Relaxed structures: VZn on amorphous SiO2

The learned potential PET-MAD made the oxide and the electrode by melting and quenching. DFT then relaxed the atoms toward forces of 0.1 eV/Å.

A periodic stack of oxide and electrode (O68Si34V42Zn42), relaxed in r2SCAN:
186
Lattice="10.5 0 0 0 10.5 0 0 0 25.1724" pbc="T T T"
Si 6.124 5.152 0.278
Si 3.358 6.264 0.417
O 8.523 2.926 0.465
O 2.518 4.92 0.84
O 4.881 5.985 0.823
Si 3.563 0.556 0.876
Si 10.363 7.436 0.888
O 8.743 7.584 0.927
O 4.918 10.13 0.87
O 0.159 5.847 1.013
O 7.504 10.297 0.952
O 2.908 7.554 1.249
O 2.287 10.138 1.22
O 0.462 3.172 1.316
O 7.275 5.306 1.417
Si 1.095 4.667 1.569
Si 9.46 2.677 1.755
O 3.635 1.727 2.021
Si 7.911 6.676 1.982
Si 2.177 8.749 2.025
O 0.608 8.304 2.062
O 9.302 1.125 2.296
Si 7.814 0.416 2.408
O 6.722 7.542 2.649
O 6.842 1.689 2.651
O 8.953 3.663 2.935
O 9.053 6.41 3.086
O 1.173 4.741 3.195
O 5.133 3.564 3.315
O 2.955 9.068 3.43
Si 3.926 2.421 3.455
O 7.463 9.856 3.601
Si 6.248 2.491 3.907
O 2.991 6.567 3.945
Si 6.821 8.395 4.021
O 2.582 2.824 4.256
O 4.961 1.53 4.465
Si 8.95 3.71 4.547
Si 1.368 3.869 4.546
Si 3.66 8.011 4.459
O 5.265 8.337 4.596
Si 9.197 6.66 4.67
O 7.486 2.958 4.883
O 10.453 3.117 4.936
O 0.268 7.06 4.941
O 7.959 7.702 5.003
O 8.869 5.164 5.246
Si 1.836 6.607 5.175
O 1.741 5.019 5.685
O 2.731 7.856 5.852
Zn 4.521 1.352 6.68
Zn 6.682 3.019 7.247
Zn 10.182 1.712 7.571
Zn 7.811 6.78 7.92
Zn 4.225 3.753 8.042
Zn 0.908 9.722 7.966
Zn 7.72 0.677 8.092
Zn 10.416 7.13 8.074
V 1.719 4.752 8.18
Zn 8.885 9.047 8.326
Zn 3.769 10.017 8.346
Zn 9.333 4.894 8.506
V 2.187 1.599 8.724
Zn 2.301 7.69 8.825
Zn 5.614 7.24 8.896
V 5.393 1.717 8.964
Zn 8.289 2.751 9.146
V 6.433 4.772 9.205
Zn 6.19 9.63 9.347
V 0.416 3.069 9.547
V 3.692 5.652 9.71
V 10.203 0.612 9.901
V 0.99 5.645 10.016
V 2.845 3.326 10.265
V 2.019 10.029 10.275
Zn 10.416 8.336 10.396
V 8.1 6.908 10.534
Zn 4.212 8.367 10.581
V 4.391 0.625 10.711
Zn 8.235 9.543 10.728
V 6.952 1.276 10.933
V 5.309 3.354 10.891
V 8.423 4.653 10.954
V 5.655 5.892 11.27
V 1.531 1.474 11.438
Zn 1.963 7.623 11.61
Zn 9.4 2.326 11.658
Zn 0.722 3.912 12.014
V 9.969 6.142 12.004
V 3.018 5.063 12.114
V 6.174 8.958 12.312
Zn 0.539 9.864 12.54
V 3.367 10.025 12.545
Zn 3.656 2.346 12.632
Zn 7.106 3.242 12.753
V 7.443 6.058 12.85
V 8.475 0.417 12.925
Zn 8.912 8.34 12.868
V 4.089 7.176 12.977
V 5.72 0.865 13.141
V 4.973 4.67 13.537
V 1.101 6.13 13.67
V 0.35 1.739 13.947
V 9.394 4.018 13.88
V 2.069 3.604 14.173
Zn 2.157 8.598 14.441
V 4.718 9.114 14.429
V 7.257 9.427 14.555
V 2.869 0.784 14.68
V 7.641 1.704 14.711
Zn 5.99 6.92 14.723
V 8.985 6.447 14.778
V 9.752 10.258 14.84
V 4.908 2.752 14.925
V 3.138 5.961 14.871
V 7.316 4.543 15.041
V 5.474 0.669 15.638
V 0.583 4.604 15.656
Zn 0.526 7.448 15.981
Zn 9.457 2.493 16.205
Zn 1.368 2.093 16.372
Zn 5.224 4.965 16.455
Zn 1.168 9.99 16.478
Zn 3.016 3.916 16.598
V 9.183 5.077 16.639
Zn 8.827 8.394 16.574
Zn 7.956 0.282 16.728
Zn 4.327 7.31 16.848
Zn 6.15 8.896 16.834
Zn 3.611 9.693 16.802
Zn 6.713 2.753 16.867
Zn 7.109 6.591 16.917
Zn 3.797 1.695 17.192
Zn 2.137 6.129 17.312
O 7.059 10.177 19.388
O 8.944 1.521 19.644
O 1.338 1.798 19.791
O 6.177 7.279 19.869
O 3.972 2.507 20.044
O 6.531 2.369 20.094
Si 7.484 1.057 20.225
Si 6.575 8.819 20.232
O 0.98 5.749 20.268
Si 10.317 1.905 20.411
O 5.34 4.775 20.536
Si 2.598 2.118 20.802
Si 5.281 3.161 20.77
O 10.157 3.446 20.974
Si 6.002 6.164 21.085
Si 0.883 4.455 21.331
O 5.53 9.521 21.33
O 7.737 8.657 21.423
O 2.688 7.331 21.549
O 10.392 0.784 21.555
O 2.161 3.491 21.566
Si 1.187 6.775 21.563
O 7.446 5.697 21.696
O 7.459 0.683 21.837
O 2.924 0.926 21.854
O 0.241 8.03 21.933
O 5.116 6.938 22.224
Si 6.863 9.727 22.319
O 5.122 2.885 22.384
O 0.886 5.51 22.597
Si 3.721 7.58 22.767
Si 10.335 0.557 23.125
O 7.502 2.952 23.214
Si 8.054 5.814 23.197
O 3.555 9.161 23.221
Si 2.821 0.124 23.256
Si 9.927 8.266 23.324
O 8.734 7.231 23.389
O 9.351 9.796 23.437
O 1.254 10.492 23.616
Si 6.001 2.711 23.73
O 9.147 4.686 23.685
O 9.956 1.998 23.76
O 6.542 9.383 23.863
O 3.279 6.649 24.025
Si 8.849 3.138 24.062
O 6.759 5.82 24.145
O 6.017 1.265 24.395
O 3.379 1.039 24.504
O 0.37 7.977 24.621
O 5.618 3.689 24.973
Si 6.243 10.366 25.124

A periodic stack of oxide and electrode (O68Si34V42Zn42), relaxed in r2SCAN:
186
Lattice="10.5 0 0 0 10.5 0 0 0 27.0726" pbc="T T T"
O 6.704 7.901 0.042
O 5.111 5.768 0.321
Si 3.333 8.893 0.411
Si 4.99 4.214 0.748
O 9.179 4.342 0.812
O 6.507 3.662 0.881
Si 0.057 5.218 0.913
Si 5.694 7.11 1.015
O 7.046 10.352 1.083
O 1.385 4.339 1.214
O 4.452 8.109 1.277
O 2.621 9.948 1.392
Si 7.953 3.63 1.621
O 8.348 2.079 1.819
O 2.281 2.014 1.886
O 3.993 4.096 2.033
O 10.326 6.252 2.135
Si 2.442 3.59 2.179
Si 7.79 0.634 2.282
O 6.538 6.681 2.331
Si 2.367 0.54 2.535
O 9.013 10.191 2.724
O 7.691 4.373 3.045
O 1.012 0.158 3.304
O 6.777 0.87 3.52
Si 7.199 5.836 3.549
O 3.545 0.595 3.645
O 2.07 3.914 3.719
Si 10.118 6.734 3.662
O 0.006 8.284 3.747
Si 10.207 9.848 3.744
O 8.555 6.551 4.1
O 4.599 7.939 4.247
O 0.682 5.977 4.623
O 6.014 5.684 4.668
O 10.319 2.326 4.812
Si 1.897 4.968 4.931
Si 6.518 0.783 5.114
Si 4.703 6.534 5.116
Si 3.651 0.837 5.243
O 3.33 5.689 5.189
O 9.755 10.29 5.245
O 5.115 1.539 5.478
O 6.291 9.707 5.505
Si 4.922 8.834 5.612
Si 9.433 1.286 5.758
O 2.362 1.636 5.79
O 7.827 1.448 5.858
O 3.711 9.861 5.947
Si 1.006 2.498 5.971
O 1.435 4.035 6.196
O 4.97 7.433 6.504
O 10.431 1.737 7.048
Zn 8.021 7.966 8.183
Zn 2.073 8.942 8.454
Zn 6.482 5.961 8.929
Zn 9.986 1.641 9.129
Zn 3.871 1.936 9.063
Zn 7.769 3.458 9.127
Zn 8.971 5.86 9.137
Zn 4.255 7.504 9.093
Zn 10.315 8.157 9.125
Zn 8.354 10.165 9.33
Zn 0.984 5.813 9.446
Zn 6.196 8.986 9.477
Zn 6.265 1.165 9.607
Zn 1.704 0.73 9.742
V 3.914 9.963 9.903
V 5.428 3.735 10.101
Zn 3.359 5.462 10.06
Zn 2.153 3.208 10.223
Zn 9.991 3.974 10.398
V 2.085 7.813 10.658
Zn 7.877 7.813 10.928
V 8.396 1.866 11.051
V 9.994 9.84 11.267
V 7.361 4.993 11.371
V 5.55 6.338 11.354
Zn 10.075 6.846 11.443
V 4.402 9.151 11.47
Zn 4.54 1.399 11.59
V 0.236 1.809 11.657
V 7.326 10.202 11.903
V 1.515 4.965 11.955
Zn 1.984 10.147 11.959
V 4.096 4.044 12.082
Zn 6.405 2.707 12.43
V 3.595 6.728 12.565
V 8.672 3.939 12.787
V 2.418 2.143 12.964
V 1.55 7.684 12.987
V 7.841 6.739 13.26
V 5.69 8.07 13.34
V 9.801 8.88 13.326
V 8.6 1.079 13.372
V 0.236 3.288 13.655
Zn 10.374 5.863 13.735
V 5.521 0.494 13.895
V 5.647 5.321 13.918
Zn 3.415 9.237 13.867
V 2.488 4.888 14.035
V 0.766 0.579 14.072
V 4.415 2.898 14.327
Zn 7.572 9.29 14.394
Zn 7.045 2.903 14.795
V 8.352 5.034 15.16
V 4.135 7.037 15.26
V 1.929 2.527 15.419
Zn 1.411 8.873 15.382
V 9.438 7.433 15.487
V 3.331 0.597 15.571
V 9.605 2.097 15.562
V 6.707 7.148 15.559
V 5.284 9.495 15.719
V 9.621 10.172 15.685
V 0.117 4.352 15.919
Zn 7.223 0.754 15.961
V 3.611 4.561 16.009
V 4.972 2.207 16.32
Zn 1.512 6.542 16.279
V 5.947 4.88 16.401
V 7.936 8.916 16.99
Zn 1.151 0.329 17.112
V 8.674 6.217 17.159
Zn 3.105 8.735 17.193
Zn 8.191 3.39 17.28
Zn 10.462 8.516 17.654
V 8.963 0.519 17.841
Zn 2.837 2.049 17.846
Zn 0.225 2.532 17.824
Zn 5.58 7.951 17.797
Zn 1.853 4.458 17.913
Zn 3.791 6.287 17.888
Zn 4.574 0.178 17.987
Zn 4.55 3.808 18.375
Zn 6.552 1.916 18.453
Zn 6.803 9.952 18.979
O 0.111 8.155 19.877
O 0.756 2.758 20.575
O 0.278 5.536 20.741
O 1.628 0.029 20.902
Si 0.563 9.282 21.044
Si 10.302 7.033 21.121
Si 0.14 4.043 21.402
Si 1.452 1.572 21.501
O 9.662 9.97 21.494
O 9.085 3.737 21.614
O 8.779 6.968 21.7
O 2.763 2.343 22.103
O 0.743 7.999 22.105
O 6.518 3.498 22.213
O 3.589 7.64 22.374
O 6.403 8.072 22.449
O 8.224 1.34 22.462
Si 8.026 2.921 22.508
O 0.403 1.369 22.743
Si 9.549 0.477 22.752
O 0.958 4.115 22.811
O 3.385 5.018 22.784
Si 7.698 7.186 22.905
Si 2.503 3.67 23.051
Si 4.945 8.167 23.163
O 7.047 5.819 23.441
Si 3.351 6.465 23.535
Si 6.635 4.298 23.667
O 4.735 9.662 23.722
O 8.01 3.475 24.069
O 8.439 7.871 24.162
O 9.493 10.258 24.171
O 4.714 6.992 24.326
O 2.849 3.215 24.558
O 5.381 4.025 24.613
O 2.123 6.462 24.593
O 4.749 1.44 24.966
Si 9.399 8.875 24.983
Si 4.308 2.959 25.203
O 0.352 8.244 25.196
Si 4.962 10.362 25.158
O 6.481 10.085 25.625
Si 1.295 7.113 25.838
O 3.959 9.736 26.254
O 8.799 9.233 26.442
O 0.372 6.012 26.605
O 4.208 3.292 26.762
O 2.284 7.807 26.911
Si 7.253 9.399 26.865

A periodic stack of oxide and electrode (O68Si34V42Zn42), relaxed in r2SCAN:
186
Lattice="10.5 0 0 0 10.5 0 0 0 27.8567" pbc="T T T"
O 5.022 2.264 0.056
O 7.961 9.092 0.666
Si 9.367 8.286 0.789
O 2.938 1.024 1.031
Si 6.482 9.635 0.975
O 10.316 9.387 1.451
O 6.355 0.655 1.624
Si 5.584 2.077 1.555
O 9.606 6.94 1.696
O 5.968 8.51 1.99
O 6.21 3.5 2.133
O 0.766 1.074 2.211
O 1.742 6.759 2.317
O 3.931 5.121 2.399
Si 2.347 1.418 2.527
O 4.273 2.344 2.613
Si 10.292 10.415 2.674
Si 0.199 6.386 2.782
Si 4.821 3.895 2.972
O 0.152 4.775 2.971
O 8.832 0.513 3.15
Si 3.103 6.357 3.114
O 1.933 2.861 3.243
O 4.128 7.567 3.394
Si 5.647 8.111 3.494
O 2.903 0.304 3.606
Si 0.593 3.523 3.915
O 0.38 9.673 3.982
O 9.715 2.708 4.194
O 6.638 7.022 4.222
O 10.34 7.009 4.228
O 5.84 9.455 4.387
Si 8.751 1.438 4.511
O 5 4.151 4.537
O 2.611 5.93 4.573
O 7.196 1.847 4.896
Si 3.184 0.285 5.205
O 4.32 1.477 5.35
O 1.159 3.931 5.396
Si 0.271 10.077 5.545
O 9.49 0.583 5.703
Si 6.989 6.866 5.83
Si 10.184 7.142 5.832
O 1.7 0.308 5.926
Si 5.868 1.688 5.88
Si 2.006 5.216 5.871
Si 5.557 9.448 6.002
O 3.913 9.517 5.982
Si 5.015 4.458 6.131
O 8.594 6.764 6.12
O 10.485 8.673 6.311
O 6.125 5.601 6.379
O 0.877 6.219 6.522
O 6.315 8.153 6.588
O 6.16 0.3 6.678
O 3.455 4.803 6.651
O 5.665 3.071 6.754
Zn 2.769 9.706 8.816
Zn 3.515 5.082 9.039
Zn 5.81 3.134 9.109
Zn 8.143 4.312 9.133
Zn 3.496 1.699 9.561
Zn 9.967 2.766 9.627
Zn 7.485 1.281 9.657
Zn 0.213 5.276 9.659
Zn 4.22 7.656 9.821
Zn 5.278 9.944 9.839
Zn 9.216 9.971 9.911
Zn 9.718 7.62 10.137
Zn 1.701 7.709 10.116
Zn 1.081 1.004 10.238
V 5.974 5.637 10.181
V 7.057 7.991 10.351
V 1.761 3.613 10.826
V 4.395 3.815 11.05
Zn 8.585 5.728 11.135
V 5.404 1.6 11.28
V 3.07 9.969 11.289
V 3.11 5.84 11.404
V 7.253 3.332 11.462
Zn 9.115 1.369 11.573
V 7.189 9.999 11.602
Zn 0.444 9.49 11.682
V 3.076 1.843 12.087
V 0.663 6.079 12.112
V 5.414 8.081 12.146
V 10.08 3.817 12.2
V 6.33 5.61 12.212
V 8.285 8.027 12.483
V 2.674 8.031 12.659
V 0.812 1.795 12.992
V 4.508 10.408 13.04
V 2.29 3.989 13.122
Zn 6.889 1.387 13.395
V 5.106 3.199 13.441
Zn 4.246 5.952 13.723
Zn 0.141 8.184 13.729
V 9.265 10.396 13.706
V 9.223 6.01 13.78
V 1.984 10.243 13.754
V 7.422 4.198 13.966
V 9.108 2.287 14.059
Zn 6.795 9.439 14.065
V 1.728 6.15 14.253
Zn 6.622 6.95 14.402
Zn 3.121 1.873 14.625
V 4.387 8.481 14.629
V 0.069 4.267 14.667
V 5.286 0.629 15.337
Zn 1.944 8.342 15.311
V 8.668 8.309 15.417
V 0.68 1.935 15.536
V 6.368 2.595 15.715
Zn 2.888 4.285 15.677
Zn 5.467 5.011 15.694
V 0.088 10.005 15.849
V 8.051 0.491 15.956
V 8.201 5.678 16.138
V 10.482 6.974 16.213
V 3.482 10.024 16.284
Zn 8.767 3.157 16.393
V 3.629 6.902 16.366
V 6.301 8.716 16.506
Zn 3.84 2.188 16.947
V 5.9 0.272 17.55
Zn 10.224 4.677 17.555
V 8.964 9.396 17.609
Zn 1.65 0.583 17.686
V 8.546 6.905 17.739
Zn 1.649 8.463 17.707
Zn 9.971 1.507 17.806
Zn 1.69 3.224 17.831
Zn 1.845 5.828 17.786
Zn 5.821 6.471 17.823
Zn 4.148 4.582 17.933
Zn 6.925 4.288 17.955
Zn 4.286 8.562 18.209
Zn 7.693 1.853 18.324
Zn 3.804 0.513 18.932
Zn 5.371 2.534 18.89
Zn 6.773 8.651 18.911
O 9.272 9.538 20.273
O 1.656 8.714 20.894
O 7.176 8.135 21.106
Si 0.23 9.445 21.136
O 0.607 0.504 21.321
O 4.444 8.557 21.478
O 2.904 6.507 21.562
Si 8.408 9.107 21.647
O 5.486 6.132 21.814
Si 2.873 8.107 21.787
Si 5.794 7.728 21.936
O 1.248 2.855 22.26
O 9.864 8.687 22.348
Si 4.032 5.721 22.438
O 3.529 4.198 22.494
Si 0.753 1.374 22.652
O 7.676 10.011 22.797
Si 2.093 3.876 23.188
O 2.594 8.393 23.371
O 1.227 5.219 23.543
O 6.15 8.077 23.477
O 9.928 1.29 23.649
O 1.683 0.607 23.791
O 4.064 6.34 23.956
Si 7.006 9.297 24.122
O 2.39 3.164 24.603
Si 3.22 7.559 24.634
Si 0.397 0.63 24.834
O 10.117 6.894 24.86
Si 0.869 5.865 25.006
O 5.986 10.222 24.978
O 8.146 8.669 25.081
O 0.027 9.661 25.372
O 2.079 6.827 25.521
Si 9.646 8.293 25.568
O 4.049 8.545 25.604
O 0.578 1.774 25.982
Si 1.511 3.127 25.961
O 0.71 4.562 26.014
Si 4.837 9.871 26.093
O 3.774 0.581 26.358
O 2.588 2.922 27.142
O 9.738 7.917 27.133
Si 3.542 1.678 27.542
O 5.591 9.588 27.493
